Relaxed structures from a DFT study of interstitial S at the 90° Shockley partial in Si (Fd-3m)

They can include metastable forms and reference structures, such as a clean host or a free molecule. Learned potentials proposed many of the starting structures, and made any amorphous part.

The defect in the dipole's cell (SSi576), relaxed in r2SCAN:
577
Lattice="18.8602 -18.9094 0.0129 21.0645 18.9094 -0.0214 0 0 15.3992" pbc="T T T"
Si 19.639 -16.148 0.019
Si 21.827 -15.347 0.019
Si 21.737 -12.99 0.013
Si 17.293 -12.2 0.012
Si 23.922 -12.162 0.013
Si 17.262 -9.835 0.01
Si 23.898 -9.82 0.01
Si 19.488 -9.051 0.011
Si 19.52 -6.691 0.013
Si 26.128 -6.701 0.004
Si 8.259 -5.88 0.006
Si 15.072 -5.893 0.004
Si 21.748 -5.901 0.011
Si 28.341 -5.939 0.027
Si 28.386 -3.595 0.024
Si 34.798 -3.628 -0.005
Si 15.17 -3.528 0.005
Si 21.855 -3.541 0.013
Si 3.681 -2.754 0.021
Si 17.444 -2.756 0.007
Si 24.091 -2.75 0.007
Si 17.742 -0.407 0.017
Si 1.088 0.399 0.037
Si 19.982 0.398 0.001
Si 20.26 2.747 0.008
Si 34.019 2.715 -0.01
Si 7.339 2.791 0.001
Si 13.744 2.893 0.019
Si 22.509 3.545 0.005
Si 15.953 3.602 0.01
Si 36.228 3.552 -0.005
Si 16.016 5.937 0.015
Si 22.616 5.904 0.002
Si 18.226 6.708 0.007
Si 24.859 6.684 0
Si 11.643 9.062 -0.002
Si 18.25 9.053 0.012
Si 24.891 9.051 -0.001
Si 13.847 9.83 0.037
Si 20.456 9.85 0.001
Si 27.125 9.839 0.004
Si 20.423 12.205 0.002
Si 27.101 12.213 -0.003
Si 16.017 12.945 -0.003
Si 22.631 12.997 -0.003
Si 22.538 15.356 -0.003
Si 18.099 16.136 -0.005
Si 30.598 -2.864 0.144
Si 3.352 -0.395 0.084
Si 7.631 0.429 0.071
Si 13.822 12.166 0.077
Si 13.349 0.612 0.265
Si 31.188 -0.607 0.43
Si 11.135 0.616 1.255
Si 33.32 -0.588 1.643
Si 11.72 -3.423 1.805
Si 29.765 0.521 1.805
Si 10.578 2.867 1.761
Si 16.314 -16.147 1.939
Si 18.517 -15.345 1.943
Si 18.419 -12.989 1.936
Si 25.024 -12.959 1.924
Si 13.895 -12.248 1.928
Si 20.627 -12.198 1.936
Si 13.893 -9.857 1.923
Si 20.596 -9.842 1.933
Si 27.187 -9.819 1.911
Si 16.133 -9.06 1.936
Si 29.405 -9.093 1.933
Si 9.431 -9.038 1.935
Si 22.805 -9.042 1.936
Si 29.399 -6.771 1.944
Si 16.168 -6.684 1.94
Si 22.836 -6.691 1.935
Si 9.435 -6.634 1.926
Si 18.415 -5.907 1.939
Si 25.053 -5.91 1.93
Si 11.688 -5.822 1.866
Si 25.151 -3.555 1.934
Si 4.834 -3.531 1.948
Si 18.52 -3.544 1.943
Si 33.733 -2.876 1.936
Si 20.772 -2.751 1.935
Si 14.058 -2.701 1.909
Si 21.053 -0.4 1.921
Si 27.617 -0.439 1.876
Si 23.328 0.391 1.874
Si 37.699 0.402 1.923
Si 23.624 2.742 1.916
Si 4.075 2.762 1.934
Si 16.968 2.753 1.939
Si 30.329 2.811 1.859
Si 32.718 3.407 1.885
Si 19.193 3.545 1.935
Si 25.918 3.497 1.906
Si 6.227 3.608 1.905
Si 12.712 3.729 1.923
Si 32.718 5.817 1.9
Si 19.298 5.899 1.931
Si 25.989 5.874 1.911
Si 12.735 6.036 1.934
Si 28.249 6.641 1.938
Si 14.949 6.737 1.938
Si 21.521 6.698 1.927
Si 8.342 6.768 1.864
Si 28.265 9.038 1.927
Si 21.556 9.058 1.927
Si 17.152 9.849 1.934
Si 23.78 9.848 1.923
Si 17.115 12.193 1.934
Si 23.756 12.213 1.923
Si 19.307 12.991 1.926
Si 25.978 13.013 1.924
Si 19.206 15.342 1.921
Si 21.393 16.145 1.918
Si 21.075 18.504 1.928
Si 31.583 -5.981 2.038
Si 27.378 -2.8 1.961
Si 7.058 -2.704 1.955
Si 14.53 -0.374 2.01
Si 4.483 0.416 2.002
Si 16.748 0.4 1.963
Si 14.954 9.064 1.952
Si 31.553 -3.645 2.12
Si 6.795 -0.338 2.107
Si 11.235 -0.342 3.462
S 30.845 0.464 3.637
Si 34.216 0.318 3.696
Si 9.468 3.684 3.696
Si 26.084 -9.078 3.844
Si 12.774 -9.033 3.842
Si 12.791 -6.633 3.822
Si 10.66 -2.648 3.753
Si 24.332 -0.404 3.825
Si 36.545 -0.414 3.794
Si 1.101 0.405 3.845
Si 26.564 0.381 3.787
Si 33.942 2.689 3.808
Si 13.685 2.782 3.829
Si 22.525 3.541 3.842
Si 36.178 3.52 3.825
Si 22.63 5.905 3.845
Si 9.45 6.008 3.766
Si 31.602 6.629 3.841
Si 24.877 6.685 3.837
Si 24.911 9.061 3.841
Si 27.149 9.865 3.846
Si 20.412 12.195 3.849
Si 27.146 12.256 3.842
Si 22.619 12.987 3.845
Si 22.518 15.344 3.84
Si 18.102 16.151 3.844
Si 19.643 -16.147 3.866
Si 21.829 -15.343 3.868
Si 15.052 -13.02 3.85
Si 21.73 -12.994 3.861
Si 17.278 -12.219 3.857
Si 23.923 -12.198 3.858
Si 10.545 -9.874 3.855
Si 17.258 -9.853 3.856
Si 23.885 -9.856 3.858
Si 19.485 -9.063 3.858
Si 26.084 -6.753 3.858
Si 19.521 -6.702 3.858
Si 28.297 -6.056 3.868
Si 15.053 -5.871 3.863
Si 21.747 -5.905 3.859
Si 8.323 -5.802 3.86
Si 28.301 -3.752 3.894
Si 34.809 -3.605 3.886
Si 15.128 -3.494 3.87
Si 21.854 -3.548 3.854
Si 8.312 -3.387 3.852
Si 3.654 -2.764 3.862
Si 24.085 -2.758 3.855
Si 17.421 -2.744 3.868
Si 3.334 -0.404 3.868
Si 17.723 -0.395 3.923
Si 13.431 0.425 3.902
Si 19.994 0.396 3.874
Si 20.274 2.747 3.855
Si 27.001 2.713 3.865
Si 7.295 2.893 3.856
Si 29.339 3.401 3.943
Si 15.902 3.552 3.858
Si 29.352 5.809 3.89
Si 15.993 5.903 3.861
Si 18.208 6.687 3.853
Si 11.642 6.773 3.855
Si 18.237 9.037 3.852
Si 11.637 9.092 3.864
Si 13.854 9.818 3.881
Si 20.445 9.839 3.851
Si 13.839 12.142 3.917
Si 16.016 12.961 3.867
Si 30.442 -2.955 4.121
Si 7.707 0.604 4.122
Si 29.907 -0.842 5.039
Si 9.909 0.608 5.123
Si 27.622 -0.62 5.608
Si 10.446 2.852 5.628
Si 11.71 -3.435 5.737
Si 37.694 0.392 5.705
Si 8.355 6.745 5.717
Si 21.102 18.511 5.742
Si 16.286 -16.159 5.776
Si 18.497 -15.36 5.786
Si 18.407 -13.001 5.785
Si 25.021 -12.946 5.796
Si 13.926 -12.22 5.776
Si 20.616 -12.212 5.787
Si 20.582 -9.857 5.786
Si 13.908 -9.841 5.765
Si 27.192 -9.833 5.764
Si 16.144 -9.054 5.779
Si 22.79 -9.066 5.782
Si 29.398 -9.073 5.802
Si 9.428 -9.048 5.781
Si 29.398 -6.752 5.815
Si 16.178 -6.685 5.776
Si 22.81 -6.721 5.787
Si 9.433 -6.646 5.781
Si 25.019 -5.955 5.785
Si 18.423 -5.909 5.781
Si 11.68 -5.832 5.76
Si 25.066 -3.623 5.796
Si 4.818 -3.548 5.776
Si 18.532 -3.549 5.78
Si 27.269 -2.914 5.801
Si 20.783 -2.752 5.78
Si 33.706 -2.814 5.806
Si 7.028 -2.707 5.767
Si 14.018 -2.696 5.818
Si 33.389 -0.457 5.756
Si 21.069 -0.403 5.786
Si 4.322 0.41 5.817
Si 16.589 0.405 5.846
Si 23.311 0.403 5.766
Si 16.955 2.747 5.784
Si 4.079 2.773 5.78
Si 23.603 2.753 5.776
Si 19.19 3.538 5.775
Si 25.877 3.527 5.773
Si 32.832 3.477 5.78
Si 6.235 3.63 5.8
Si 12.658 3.583 5.755
Si 12.703 5.928 5.764
Si 19.296 5.897 5.776
Si 25.973 5.894 5.772
Si 32.767 5.859 5.764
Si 14.915 6.694 5.785
Si 21.523 6.688 5.77
Si 28.23 6.661 5.788
Si 14.937 9.033 5.802
Si 21.555 9.049 5.772
Si 28.257 9.048 5.775
Si 17.144 9.815 5.777
Si 23.78 9.835 5.767
Si 17.121 12.156 5.774
Si 23.75 12.2 5.765
Si 19.305 12.987 5.772
Si 25.971 12.997 5.764
Si 19.214 15.343 5.766
Si 21.402 16.148 5.766
Si 31.614 -6.048 5.878
Si 6.529 -0.373 5.88
Si 14.266 -0.335 5.947
Si 30.611 2.624 5.898
Si 31.6 -3.739 5.964
Si 31.256 0.338 6.481
Si 9.815 -0.373 7.308
Si 10.409 -2.681 7.594
Si 26.718 0.342 7.588
Si 34.523 0.346 7.624
Si 9.464 3.673 7.588
Si 9.441 5.995 7.643
Si 19.639 -16.149 7.711
Si 21.827 -15.347 7.715
Si 15.065 -13.004 7.706
Si 21.737 -12.991 7.711
Si 17.287 -12.207 7.712
Si 23.922 -12.162 7.712
Si 10.547 -9.867 7.708
Si 17.258 -9.841 7.709
Si 23.898 -9.82 7.71
Si 12.782 -9.055 7.692
Si 19.483 -9.056 7.711
Si 26.107 -9.04 7.69
Si 12.813 -6.668 7.671
Si 19.515 -6.695 7.713
Si 26.13 -6.7 7.708
Si 8.258 -5.881 7.704
Si 15.069 -5.897 7.703
Si 21.742 -5.905 7.712
Si 28.346 -5.934 7.735
Si 34.82 -3.652 7.699
Si 8.185 -3.508 7.695
Si 15.168 -3.531 7.703
Si 21.841 -3.546 7.716
Si 3.68 -2.752 7.714
Si 17.442 -2.757 7.704
Si 24.072 -2.755 7.715
Si 17.742 -0.408 7.712
Si 24.417 -0.409 7.659
Si 36.737 -0.417 7.668
Si 1.092 0.399 7.722
Si 19.981 0.397 7.693
Si 20.26 2.747 7.704
Si 27.014 2.701 7.671
Si 34.012 2.686 7.705
Si 7.339 2.79 7.7
Si 13.744 2.893 7.716
Si 29.324 3.437 7.736
Si 22.51 3.544 7.701
Si 36.219 3.539 7.698
Si 15.953 3.603 7.706
Si 29.353 5.833 7.709
Si 16.016 5.937 7.709
Si 22.616 5.903 7.7
Si 31.603 6.638 7.688
Si 11.645 6.734 7.686
Si 18.225 6.709 7.702
Si 24.86 6.68 7.699
Si 24.891 9.047 7.697
Si 11.644 9.055 7.697
Si 18.248 9.055 7.705
Si 13.856 9.8 7.74
Si 20.455 9.849 7.696
Si 27.126 9.832 7.701
Si 20.423 12.204 7.695
Si 27.102 12.208 7.693
Si 16.028 12.925 7.699
Si 22.631 12.997 7.691
Si 22.538 15.355 7.69
Si 18.112 16.127 7.696
Si 28.397 -3.587 7.753
Si 3.354 -0.394 7.775
Si 7.631 0.428 7.769
Si 13.841 12.125 7.785
Si 30.623 -2.868 7.913
Si 13.349 0.612 7.962
Si 31.212 -0.659 8.575
Si 11.135 0.616 8.954
Si 33.424 -0.633 9.439
Si 11.72 -3.423 9.503
Si 10.578 2.866 9.46
Si 16.331 -16.148 9.633
Si 18.528 -15.344 9.638
Si 18.423 -12.988 9.633
Si 25.023 -12.961 9.623
Si 13.894 -12.258 9.63
Si 20.63 -12.198 9.634
Si 13.891 -9.864 9.624
Si 20.596 -9.842 9.632
Si 27.187 -9.823 9.611
Si 16.13 -9.064 9.636
Si 29.405 -9.103 9.633
Si 9.429 -9.037 9.632
Si 22.804 -9.044 9.636
Si 29.404 -6.784 9.644
Si 16.164 -6.688 9.64
Si 22.832 -6.694 9.635
Si 9.434 -6.633 9.623
Si 18.411 -5.909 9.638
Si 25.048 -5.913 9.631
Si 11.687 -5.822 9.564
Si 25.135 -3.561 9.636
Si 4.832 -3.527 9.643
Si 18.513 -3.545 9.643
Si 20.761 -2.752 9.636
Si 14.058 -2.701 9.607
Si 21.033 -0.4 9.621
Si 27.598 -0.436 9.598
Si 23.297 0.394 9.579
Si 37.74 0.404 9.606
Si 23.612 2.744 9.619
Si 4.074 2.761 9.63
Si 16.965 2.755 9.636
Si 32.732 3.375 9.619
Si 19.191 3.546 9.631
Si 25.904 3.498 9.614
Si 6.226 3.607 9.604
Si 12.712 3.726 9.623
Si 32.718 5.795 9.609
Si 19.295 5.901 9.628
Si 25.982 5.875 9.616
Si 12.736 6.033 9.634
Si 28.243 6.643 9.641
Si 14.954 6.725 9.64
Si 21.518 6.699 9.623
Si 8.341 6.764 9.564
Si 28.262 9.041 9.626
Si 21.553 9.059 9.624
Si 17.158 9.838 9.634
Si 23.777 9.85 9.619
Si 17.127 12.18 9.636
Si 23.753 12.215 9.62
Si 19.316 12.984 9.626
Si 25.975 13.018 9.615
Si 19.221 15.333 9.619
Si 21.403 16.142 9.615
Si 21.102 18.503 9.619
Si 31.603 -6.039 9.742
Si 33.776 -2.933 9.657
Si 27.351 -2.792 9.669
Si 7.057 -2.703 9.652
Si 14.531 -0.373 9.708
Si 4.482 0.416 9.698
Si 16.749 0.401 9.66
Si 30.374 2.648 9.717
Si 14.962 9.048 9.657
Si 31.597 -3.719 9.828
Si 6.794 -0.337 9.805
Si 29.777 0.348 10.061
Si 11.235 -0.341 11.162
Si 34.352 0.348 11.387
Si 9.467 3.682 11.396
Si 15.069 -13.007 11.55
Si 26.088 -9.072 11.542
Si 12.776 -9.028 11.54
Si 12.792 -6.629 11.52
Si 10.66 -2.646 11.451
Si 24.292 -0.403 11.529
Si 36.63 -0.416 11.488
Si 1.111 0.406 11.546
Si 26.512 0.371 11.492
Si 34.004 2.707 11.512
Si 13.686 2.781 11.529
Si 22.512 3.546 11.541
Si 36.222 3.537 11.526
Si 22.622 5.91 11.544
Si 9.449 6.006 11.466
Si 31.607 6.642 11.538
Si 24.866 6.694 11.534
Si 24.905 9.07 11.538
Si 27.139 9.887 11.533
Si 27.141 12.272 11.535
Si 22.621 12.987 11.546
Si 22.521 15.343 11.543
Si 18.126 16.139 11.546
Si 19.649 -16.145 11.565
Si 21.834 -15.341 11.568
Si 21.733 -12.991 11.56
Si 17.291 -12.211 11.556
Si 23.926 -12.195 11.557
Si 10.546 -9.864 11.552
Si 23.889 -9.852 11.557
Si 17.263 -9.847 11.555
Si 19.488 -9.06 11.557
Si 19.521 -6.7 11.557
Si 26.092 -6.745 11.555
Si 28.307 -6.046 11.562
Si 15.054 -5.869 11.562
Si 21.745 -5.905 11.558
Si 8.321 -5.796 11.556
Si 28.329 -3.739 11.572
Si 34.842 -3.635 11.601
Si 15.126 -3.492 11.57
Si 21.846 -3.55 11.555
Si 8.31 -3.383 11.55
Si 3.656 -2.764 11.563
Si 24.071 -2.758 11.554
Si 17.419 -2.743 11.569
Si 3.34 -0.403 11.569
Si 17.717 -0.393 11.624
Si 13.433 0.424 11.601
Si 19.985 0.398 11.577
Si 20.265 2.75 11.554
Si 26.981 2.704 11.57
Si 7.293 2.892 11.556
Si 15.903 3.549 11.561
Si 29.35 5.842 11.593
Si 15.994 5.9 11.567
Si 18.209 6.685 11.555
Si 11.642 6.768 11.555
Si 18.239 9.034 11.557
Si 11.64 9.087 11.564
Si 13.863 9.798 11.587
Si 20.446 9.837 11.553
Si 13.855 12.116 11.624
Si 20.416 12.193 11.553
Si 16.032 12.937 11.575
Si 30.465 -2.883 11.739
Si 29.318 3.443 11.65
Si 7.704 0.603 11.822
Si 29.887 -0.63 12.219
Si 9.908 0.607 12.823
Si 27.69 -0.614 13.243
Si 10.445 2.851 13.328
Si 11.71 -3.431 13.437
Si 33.472 -0.425 13.374
Si 37.725 0.4 13.416
Si 8.356 6.746 13.416
Si 21.121 18.512 13.449
Si 16.306 -16.152 13.481
Si 18.512 -15.354 13.488
Si 18.414 -12.995 13.486
Si 25.022 -12.945 13.496
Si 13.945 -12.199 13.473
Si 20.622 -12.207 13.487
Si 20.587 -9.852 13.486
Si 13.917 -9.824 13.463
Si 27.194 -9.831 13.463
Si 22.795 -9.061 13.481
Si 29.4 -9.07 13.498
Si 9.427 -9.034 13.476
Si 16.152 -9.044 13.478
Si 16.182 -6.678 13.476
Si 22.816 -6.715 13.484
Si 29.401 -6.749 13.507
Si 9.434 -6.636 13.478
Si 31.609 -6.018 13.548
Si 18.426 -5.904 13.481
Si 25.026 -5.945 13.48
Si 11.682 -5.827 13.459
Si 25.084 -3.61 13.482
Si 4.818 -3.546 13.479
Si 18.533 -3.546 13.481
Si 27.291 -2.898 13.472
Si 20.783 -2.751 13.483
Si 33.709 -2.797 13.482
Si 7.028 -2.706 13.469
Si 14.018 -2.694 13.518
Si 21.06 -0.401 13.491
Si 4.32 0.409 13.522
Si 23.295 0.408 13.471
Si 16.954 2.747 13.488
Si 30.642 2.71 13.536
Si 4.078 2.773 13.482
Si 23.589 2.759 13.472
Si 19.188 3.539 13.479
Si 25.858 3.539 13.464
Si 32.869 3.523 13.46
Si 6.235 3.63 13.5
Si 12.658 3.582 13.456
Si 12.703 5.927 13.466
Si 19.295 5.897 13.48
Si 25.964 5.908 13.466
Si 32.789 5.896 13.456
Si 14.916 6.691 13.492
Si 21.521 6.69 13.473
Si 28.205 6.724 13.46
Si 14.938 9.031 13.513
Si 21.555 9.05 13.475
Si 28.245 9.092 13.459
Si 17.147 9.81 13.485
Si 23.779 9.839 13.469
Si 17.126 12.15 13.488
Si 23.75 12.203 13.468
Si 19.308 12.985 13.478
Si 25.97 13 13.466
Si 19.221 15.343 13.477
Si 21.408 16.147 13.472
Si 31.588 -3.7 13.601
Si 6.528 -0.372 13.583
Si 14.266 -0.334 13.649
Si 16.589 0.406 13.55
Si 31.292 0.399 13.72
Si 9.815 -0.372 15.009
Si 26.758 0.344 15.242
Si 10.409 -2.68 15.295
Si 24.442 -0.404 15.338
Si 34.521 0.377 15.293
Si 27.016 2.717 15.343
Si 29.292 3.562 15.319
Si 9.464 3.676 15.288
Si 9.441 5.998 15.343
Si 15.072 -12.992 15.406
Si 10.551 -9.847 15.403
Si 12.788 -9.043 15.39
Si 26.106 -9.04 15.388
Si 12.816 -6.66 15.37
Si 8.186 -3.507 15.396
Si 36.73 -0.407 15.363
Si 29.341 5.923 15.354
Si 11.646 6.74 15.386
Si 31.61 6.667 15.375
